Relaxed structures from a DFT study of interstitial H in amorphous In-Ga-Zn oxide (In:Ga:Zn = 1:1:4)

They can include metastable forms and reference structures, such as a clean host or a free molecule. Learned potentials proposed many of the starting structures, and made any amorphous part.

A periodic cell (Ga12HIn12O84Zn48, charge -1), relaxed in HSE06:
157
Lattice="12.4251 0 0 0 12.4251 0 0 0 12.4251" pbc="T T T"
Zn 3.986 4.479 0.201
Zn 5.749 1.629 0.36
Zn 6.037 9.327 0.415
O 4.085 0.582 0.452
Zn 10.716 3.347 0.558
O 2.229 3.524 0.566
O 2.292 10.819 0.616
O 9.758 10.241 0.67
O 5.58 3.589 0.836
Zn 7.499 4.158 0.821
Ga 1.155 12.335 0.841
H 7.603 8.642 0.919
Ga 10.527 8.603 0.911
O 11.254 5.158 1.032
O 4.337 8.475 1.049
O 3.041 6.009 1.109
In 0.972 5.372 1.224
O 11.753 12.134 1.151
O 12.319 8.708 1.262
Zn 7.623 7.063 1.405
O 8.959 0.379 1.474
O 9.619 7.262 1.745
Zn 8.273 10.821 1.762
Zn 3.448 10.001 2.139
O 1.55 0.956 2.233
O 10.801 2.47 2.217
Ga 2.199 2.667 2.186
O 6.474 10.291 2.161
Ga 10.602 0.663 2.271
O 6.201 1.333 2.345
Zn 4.43 0.547 2.456
O 8.058 4.52 2.644
In 4.113 7.028 2.596
Zn 10.874 6.107 2.746
Zn 5.575 3.183 2.822
O 6.263 6.911 2.86
O 0.435 6.499 3.009
O 3.752 2.406 3.067
O 1.078 3.831 3.067
Zn 7.75 0.593 3.17
In 0.58 8.616 3.345
O 2.724 8.608 3.273
Zn 9.389 3.396 3.367
Zn 6.559 8.817 3.418
O 3.721 11.494 3.403
O 0.645 10.703 3.608
O 8.879 11.364 3.571
Zn 1.837 12.15 3.902
O 11.125 0.546 4.028
Zn 12.38 2.444 4.048
O 11.005 8.94 4.045
Zn 7.18 5.529 4.074
O 3.366 6.174 4.29
O 8.244 1.986 4.419
Zn 1.535 5.345 4.385
O 9.87 6.154 4.392
O 5.8 4.104 4.505
In 11.264 10.965 4.633
O 10.802 3.351 4.775
O 8.089 8.706 4.822
Ga 9.788 7.894 4.946
O 5.307 8.982 4.927
Zn 4.866 10.981 4.943
O 1.483 1.338 4.973
Zn 3.188 2.341 4.971
Ga 8.212 10.573 5.058
Zn 9.938 1.59 5.268
In 3.277 8.395 5.333
Zn 6.603 2.442 5.423
O 6.689 11.529 5.484
O 4.86 1.614 5.683
Zn 10.887 5.069 5.65
O 2.624 4.075 5.813
In 4.487 5.091 5.843
O 1.226 8.595 5.798
O 0.29 5.762 6.008
O 7.03 6.031 6.011
O 3.27 10.518 6.16
O 9.695 10.71 6.159
O 0.008 11.595 6.399
O 4.327 7.07 6.563
In 6.342 7.897 6.606
O 10.401 7.826 6.718
Zn 12.38 7.563 6.757
Zn 1.377 10.287 6.772
In 0.929 0.985 7.034
O 10.297 1.257 7.065
O 0.291 2.886 7.214
O 7.373 2.96 7.188
Zn 7.945 4.869 7.247
Zn 4.334 2.031 7.423
In 1.357 4.625 7.44
O 9.876 4.897 7.368
Zn 6.907 11.427 7.374
Zn 10.803 11.875 7.48
O 7.264 9.478 7.614
Zn 9.245 9.161 7.682
O 2.86 0.669 7.818
O 4.55 4.108 7.823
Zn 10.988 3.283 7.9
Zn 3.815 11.275 7.854
Zn 8.67 1.789 7.983
Zn 3.959 7.22 8.454
O 8.016 0.086 8.657
Zn 6.15 3.39 8.725
O 2.455 6.001 8.732
In 10.478 6.419 8.712
O 4.015 9.183 8.679
O 5.519 11.413 8.724
O 5.89 7.275 8.76
O 12.214 7.702 8.848
O 1.139 10.37 8.815
O 10.318 10.531 8.836
O 12.195 4.921 8.882
O 12.372 0.513 9.012
O 8.963 7.747 9.119
O 5.149 1.814 9.231
O 9.831 2.608 9.357
O 7.394 4.658 9.44
Zn 11.866 9.495 9.427
Zn 3.579 4.565 9.56
In 5.963 9.449 9.571
Zn 3.288 1.279 9.688
Zn 6.284 0.366 9.841
Zn 2.651 9.646 9.834
Ga 9.053 11.509 9.784
O 2.561 3.007 10.03
Zn 1.19 6.869 9.987
Ga 0.953 11.86 10.101
Zn 11.228 1.55 10.18
O 2.89 11.764 10.293
Zn 8.881 3.896 10.444
In 6.482 6.208 10.489
O 7.987 10.263 10.489
O 10.242 5.343 10.604
Ga 11.978 4.682 10.685
Ga 8.605 8.538 10.746
O 10.01 0.093 11.059
O 4.459 5.684 11.054
O 6.782 8.163 11.125
O 2.134 8.295 11.11
O 12.274 10.555 11.169
O 11.915 2.981 11.396
O 6.907 0.917 11.495
Zn 1.446 2.559 11.5
O 0.807 5.706 11.518
O 5.05 10.311 11.453
O 1.014 0.649 11.599
O 10.148 8.036 11.593
Ga 3.788 11.501 11.926
Zn 3.522 7.296 12.067
Zn 8.613 1.206 12.2
Ga 10.894 11.328 12.189
O 8.89 3.131 12.252
O 7.75 5.841 12.268
Zn 9.807 6.151 12.336
Zn 1.049 9.335 12.347

A periodic cell (Ga12HIn12O84Zn48, charge -1), relaxed in r2SCAN:
157
Lattice="12.4251 0 0 0 12.4251 0 0 0 12.4251" pbc="T T T"
O 7.672 5.807 0.048
Zn 4.003 4.594 0.229
O 3.938 0.81 0.335
Zn 5.911 9.388 0.346
Zn 5.687 1.724 0.38
Zn 10.745 3.324 0.576
Ga 10.826 8.48 0.603
O 2.098 3.748 0.708
O 2.311 10.953 0.675
Ga 1.202 0.097 0.775
Zn 7.456 4.077 0.924
O 11.321 5.154 0.942
O 10.229 10.174 0.928
O 11.783 0.047 1.024
O 5.521 3.634 0.965
In 1.017 5.764 1.012
O 3.148 6.266 0.953
O 0.187 8.343 1.093
O 4.309 8.814 1.321
O 9.737 7.265 1.441
O 8.92 0.172 1.546
Zn 7.676 7.128 1.493
O 7.348 9.095 1.522
Zn 8.6 10.569 1.81
O 1.654 1.024 2.237
O 10.583 2.497 2.228
Zn 4.106 0.744 2.349
Ga 10.564 0.708 2.273
O 6.012 1.282 2.34
Ga 2.002 2.847 2.329
Zn 3.375 10.147 2.368
Zn 10.907 6.02 2.635
O 8.068 4.507 2.701
In 4.159 7.104 2.66
Zn 5.5 3.171 2.896
O 6.279 6.872 2.902
O 0.504 6.443 2.981
O 3.627 2.557 3.131
Zn 7.497 0.416 3.162
In 0.644 8.545 3.283
O 2.753 8.607 3.442
Zn 6.695 8.885 3.381
Zn 9.284 3.307 3.47
O 0.927 3.751 3.455
O 0.702 10.669 3.491
O 7.819 10.947 3.508
O 3.701 11.675 3.506
O 11.073 8.882 3.927
Zn 1.754 12.199 3.89
O 10.825 0.28 4.005
Zn 7.106 5.436 4.083
O 3.469 5.89 4.157
O 9.959 6.114 4.262
O 8.134 1.808 4.37
Zn 1.591 5.363 4.394
O 5.84 3.903 4.621
Zn 0.024 2.641 4.749
In 11.385 10.84 4.665
O 8.147 8.535 4.808
O 5.44 9.103 4.842
O 10.614 3.223 4.929
Ga 9.865 7.841 4.86
Zn 3.128 2.353 5.012
O 1.479 1.25 5.083
Zn 4.756 11.831 5.205
Zn 9.778 1.375 5.274
Ga 7.984 10.492 5.308
In 3.443 8.765 5.437
Zn 6.573 2.214 5.497
Zn 10.868 5.043 5.59
O 4.728 1.402 5.734
O 6.661 11.856 5.692
In 4.559 5.092 5.846
O 1.374 8.648 5.931
O 2.69 4.008 5.972
O 0.297 5.714 5.987
O 6.918 5.922 6.018
O 9.723 10.741 5.998
O 3.29 10.754 6.299
In 6.476 7.945 6.374
O 12.406 11.56 6.435
O 4.404 7.158 6.507
O 10.542 7.807 6.602
Zn 0.089 7.532 6.752
O 0.154 2.843 6.894
Zn 1.352 10.293 6.93
In 0.895 0.936 7.126
O 10.182 1.186 7.097
O 7.51 9.67 7.101
O 7.275 2.818 7.275
Zn 7.839 4.743 7.264
O 9.783 4.846 7.266
Zn 4.292 2.133 7.463
In 1.309 4.53 7.47
Zn 9.411 9.19 7.526
Zn 6.852 11.503 7.529
Zn 10.749 11.829 7.507
Zn 10.845 3.178 7.74
O 4.647 4.093 7.83
O 2.811 0.798 7.939
Zn 3.776 11.49 8.014
Zn 8.575 1.675 8.1
Zn 3.733 7.235 8.273
In 10.521 6.349 8.545
O 2.422 5.957 8.7
O 6.43 7.584 8.662
H 7.434 7.569 8.676
O 4.027 9.026 8.73
O 12.081 4.734 8.795
O 12.255 7.638 8.791
O 5.473 11.343 8.85
O 7.949 0.01 8.877
Zn 6.141 3.348 8.926
O 9.023 7.741 8.866
O 0.999 10.337 8.876
O 10.291 10.495 8.851
O 12.318 0.531 9.037
O 5.068 1.779 9.32
O 9.791 2.606 9.348
O 7.391 4.709 9.433
Zn 3.613 4.527 9.521
Zn 11.727 9.341 9.675
Zn 2.574 9.627 9.726
Zn 3.186 1.4 9.819
In 5.83 9.456 9.793
O 2.346 3.116 9.91
Ga 8.961 11.29 9.889
Zn 6.182 0.313 10.025
Zn 1.237 6.941 9.971
Ga 0.947 11.886 10.109
Zn 11.135 1.536 10.199
O 2.89 11.673 10.234
Zn 8.835 3.874 10.442
O 7.892 9.917 10.474
Ga 11.909 4.66 10.62
O 10.196 5.405 10.571
In 6.534 6.245 10.697
Ga 8.761 8.191 10.678
O 4.656 5.27 10.937
O 2.181 8.338 11.1
O 9.917 12.408 11.103
O 10.586 8.47 11.175
O 5.494 7.994 11.336
O 12.407 10.683 11.277
O 11.864 2.972 11.39
O 0.796 5.694 11.355
O 1.228 0.8 11.511
O 6.904 1.087 11.542
Zn 1.436 2.772 11.564
O 5.243 10.728 11.569
Ga 3.73 11.631 11.935
Zn 3.74 7.633 12.078
Ga 10.969 11.38 12.232
Zn 8.596 1.177 12.328
O 8.877 3.137 12.268
Zn 9.685 5.968 12.347
Zn 1.21 9.455 12.364

A periodic cell (Ga12HIn12O84Zn48, charge -1), relaxed in HSE06:
157
Lattice="12.4251 0 0 0 12.4251 0 0 0 12.4251" pbc="T T T"
O 7.682 5.781 0.082
Zn 4.053 4.594 0.214
O 3.926 0.795 0.356
Zn 5.681 1.696 0.399
Zn 5.866 9.349 0.35
Zn 10.733 3.32 0.572
Ga 10.776 8.504 0.561
O 2.094 3.719 0.72
O 2.295 10.947 0.685
Ga 1.179 0.074 0.805
O 10.134 10.179 0.847
Zn 7.466 4.061 0.947
O 11.327 5.142 0.927
O 5.532 3.606 0.976
In 1.041 5.665 1.005
O 3.159 6.232 0.956
O 0.119 8.444 1.088
O 11.767 12.411 1.062
O 4.273 8.791 1.349
O 9.736 7.27 1.421
Zn 7.671 7.129 1.49
O 7.315 9.087 1.518
O 8.909 0.183 1.552
Zn 8.546 10.583 1.787
O 10.586 2.481 2.221
Ga 10.552 0.697 2.279
O 1.623 1.019 2.251
Ga 2.003 2.827 2.341
Zn 4.114 0.73 2.36
O 6.01 1.27 2.361
Zn 3.347 10.132 2.394
Zn 10.934 6.059 2.599
O 8.052 4.475 2.733
In 4.14 7.093 2.669
Zn 5.493 3.154 2.909
O 0.531 6.464 2.907
O 6.255 6.866 2.893
O 3.62 2.534 3.136
Zn 7.503 0.42 3.184
In 0.63 8.567 3.196
Zn 6.697 8.867 3.385
Zn 9.296 3.291 3.475
O 0.944 3.764 3.451
O 2.724 8.59 3.47
O 0.728 10.665 3.525
O 7.802 10.943 3.502
O 3.703 11.667 3.512
O 11.11 8.894 3.934
Zn 1.767 12.211 3.908
O 10.816 0.257 4.002
Zn 7.079 5.439 4.081
O 3.467 5.88 4.156
O 10.003 6.137 4.234
O 8.142 1.806 4.39
Zn 1.585 5.393 4.368
O 5.814 3.917 4.631
In 11.411 10.843 4.674
Zn 0.05 2.671 4.768
Ga 9.885 7.853 4.843
O 8.169 8.536 4.781
O 5.436 9.076 4.844
O 10.633 3.229 4.934
Zn 3.137 2.356 5.021
O 1.483 1.261 5.102
Zn 4.768 11.846 5.212
Zn 9.803 1.377 5.268
Ga 7.996 10.489 5.292
In 3.449 8.777 5.448
Zn 6.585 2.249 5.511
Zn 10.862 5.062 5.581
O 4.743 1.416 5.742
O 6.67 11.843 5.697
In 4.544 5.098 5.853
O 2.703 4.002 5.999
O 0.311 5.723 5.967
O 6.939 5.938 6.016
O 9.74 10.74 5.975
O 1.455 8.634 6.07
O 3.318 10.767 6.301
In 6.478 7.943 6.364
O 0.004 11.574 6.441
O 4.407 7.152 6.495
O 10.563 7.816 6.577
Zn 0.093 7.537 6.75
O 0.175 2.855 6.912
Zn 1.375 10.314 6.958
In 0.906 0.951 7.14
O 10.193 1.19 7.095
O 7.532 9.66 7.056
O 7.296 2.844 7.281
Zn 7.86 4.773 7.28
O 9.809 4.871 7.268
Zn 4.302 2.152 7.465
In 1.307 4.561 7.451
Zn 9.421 9.183 7.506
Zn 6.862 11.464 7.53
Zn 10.751 11.826 7.481
Zn 10.856 3.192 7.733
O 4.651 4.11 7.83
O 2.82 0.807 7.935
Zn 3.791 11.499 8.018
Zn 8.587 1.679 8.089
Zn 3.732 7.252 8.254
In 10.526 6.357 8.562
O 6.414 7.641 8.621
O 2.431 5.958 8.701
H 7.408 7.603 8.654
O 4.005 9.039 8.745
O 12.105 4.753 8.798
O 12.244 7.637 8.801
O 9.025 7.735 8.823
O 10.283 10.507 8.836
O 7.956 0.013 8.861
Zn 6.147 3.387 8.914
O 0.998 10.357 8.899
O 5.484 11.332 8.854
O 12.345 0.557 9.042
O 5.098 1.793 9.306
O 9.8 2.615 9.335
O 7.407 4.73 9.437
Zn 3.617 4.534 9.532
Zn 11.701 9.342 9.672
Zn 2.562 9.635 9.746
Zn 3.222 1.396 9.809
In 5.802 9.453 9.813
Ga 8.954 11.286 9.876
Zn 6.207 0.332 9.994
O 2.396 3.099 9.968
Zn 1.229 6.927 9.969
Ga 0.937 11.893 10.121
Zn 11.135 1.54 10.191
O 2.88 11.705 10.25
Zn 8.849 3.881 10.434
O 7.876 9.92 10.437
Ga 11.919 4.655 10.619
O 10.212 5.401 10.567
Ga 8.709 8.168 10.633
In 6.58 6.27 10.727
O 4.724 5.236 10.925
O 2.157 8.338 11.105
O 10.538 8.446 11.145
O 9.909 12.412 11.087
O 5.445 7.979 11.328
O 12.373 10.685 11.265
O 11.867 2.973 11.385
O 0.802 5.682 11.362
O 1.178 0.775 11.549
O 6.883 1.009 11.576
Zn 1.434 2.733 11.575
O 5.19 10.691 11.583
Ga 3.709 11.63 11.948
Zn 3.705 7.632 12.096
Ga 10.948 11.389 12.223
Zn 8.585 1.166 12.319
O 8.872 3.121 12.257
Zn 9.681 5.962 12.34
Zn 1.183 9.472 12.34

A periodic cell (Ga12In12O84Zn48), relaxed in r2SCAN:
156
Lattice="12.4251 0 0 0 12.4251 0 0 0 12.4251" pbc="T T T"
Zn 4 4.555 0.163
O 3.962 0.814 0.312
Zn 5.725 1.737 0.33
Zn 5.912 9.404 0.342
Zn 10.723 3.382 0.512
O 9.927 10.129 0.54
O 2.122 3.688 0.656
O 2.314 10.916 0.658
Ga 1.166 0.005 0.835
Zn 7.494 4.282 0.77
Ga 10.758 8.527 0.794
O 5.597 3.679 0.859
O 11.333 5.191 0.91
O 3.157 6.223 0.896
In 1.049 5.652 1.005
O 0.103 8.576 1.211
O 11.777 12.179 1.156
O 4.297 8.772 1.259
Zn 7.683 7.126 1.425
O 8.933 0.196 1.506
O 9.689 7.26 1.55
O 7.306 9.106 1.567
Zn 8.536 10.613 1.756
O 10.612 2.463 2.123
O 1.626 0.997 2.241
Zn 4.174 0.732 2.317
Ga 10.575 0.678 2.26
O 6.063 1.306 2.287
Ga 2.026 2.804 2.29
Zn 3.39 10.112 2.329
O 8.115 4.567 2.579
Zn 10.91 6.011 2.632
In 4.154 7.072 2.595
Zn 5.534 3.199 2.799
O 6.284 6.82 2.815
O 0.512 6.46 2.924
Zn 7.547 0.449 3.133
O 3.663 2.543 3.067
Zn 9.31 3.317 3.353
O 0.932 3.747 3.368
In 0.672 8.55 3.372
O 2.791 8.588 3.417
Zn 6.692 8.754 3.413
O 3.741 11.656 3.437
O 7.997 11.025 3.52
O 0.718 10.666 3.585
O 11.056 8.888 3.937
Zn 1.806 12.176 3.898
O 10.822 0.297 4.006
Zn 7.148 5.431 4.027
O 3.475 5.842 4.067
O 8.162 1.868 4.316
Zn 1.597 5.351 4.326
O 9.963 6.103 4.271
O 5.862 3.922 4.535
Zn 0.063 2.629 4.7
In 11.349 10.855 4.671
O 10.649 3.227 4.831
O 8.155 8.536 4.839
Ga 9.866 7.825 4.865
O 5.49 9.056 4.883
Zn 3.164 2.336 4.955
O 1.509 1.246 5.067
Zn 4.781 11.79 5.146
Zn 9.791 1.428 5.251
Ga 7.984 10.448 5.281
Zn 6.585 2.251 5.418
In 3.466 8.711 5.414
O 4.773 1.378 5.644
Zn 10.89 5.011 5.564
O 6.67 11.772 5.678
In 4.551 5.069 5.774
O 1.333 8.636 5.823
O 2.677 4.005 5.869
O 0.305 5.729 5.936
O 6.951 5.903 5.977
O 9.701 10.68 6.064
O 3.29 10.732 6.171
O 4.363 7.099 6.443
O 12.373 11.554 6.446
In 6.453 7.87 6.497
O 10.519 7.768 6.64
Zn 0.095 7.529 6.728
Zn 1.383 10.313 6.789
O 0.184 2.84 6.863
In 0.912 0.921 7.109
O 10.196 1.154 7.067
O 7.304 2.809 7.198
Zn 7.881 4.732 7.205
O 9.823 4.818 7.248
O 7.464 9.584 7.218
Zn 4.317 2.026 7.394
In 1.353 4.561 7.39
Zn 9.344 9.113 7.507
Zn 6.86 11.463 7.512
Zn 10.713 11.784 7.509
Zn 10.897 3.162 7.733
O 4.612 4.012 7.754
O 2.852 0.684 7.869
Zn 8.594 1.681 8.045
Zn 3.797 11.312 7.95
Zn 4.017 7.185 8.343
In 10.544 6.318 8.533
O 2.503 5.985 8.636
O 3.925 9.154 8.585
O 12.163 4.755 8.747
O 6.004 7.425 8.703
O 7.963 0.009 8.831
Zn 6.144 3.314 8.808
O 12.275 7.649 8.793
O 1.081 10.402 8.778
O 5.499 11.309 8.844
O 10.231 10.385 8.948
O 12.312 0.514 9.013
O 8.967 7.632 8.95
O 5.115 1.736 9.249
O 9.808 2.593 9.303
Zn 3.574 4.459 9.448
O 7.393 4.666 9.354
Zn 11.914 9.424 9.454
Zn 3.244 1.319 9.732
In 5.771 9.38 9.715
Zn 2.564 9.632 9.748
O 2.383 3.005 9.92
Zn 1.324 6.903 9.921
Ga 8.949 11.392 9.924
Zn 6.174 0.281 10.01
Ga 0.945 11.895 10.104
Zn 11.166 1.556 10.18
O 2.866 11.728 10.268
Zn 8.861 3.89 10.375
Ga 9.121 8.576 10.448
O 10.246 5.338 10.492
In 6.429 6.203 10.453
O 7.924 9.941 10.535
Ga 11.98 4.65 10.571
O 4.57 5.29 10.867
O 9.961 0.046 11.084
O 2.219 8.327 11.094
O 12.355 10.572 11.163
O 0.826 5.706 11.336
O 5.629 7.975 11.344
O 11.89 2.983 11.362
O 10.524 8.017 11.401
O 6.934 0.986 11.536
O 5.201 10.669 11.519
O 1.026 0.717 11.58
Zn 1.448 2.652 11.551
Ga 3.733 11.624 11.94
Zn 3.811 7.584 12.026
O 8.855 3.194 12.21
O 7.784 6.041 12.175
Zn 9.847 6.13 12.226
Ga 10.983 11.362 12.168
Zn 8.602 1.25 12.341
Zn 1.202 9.402 12.352
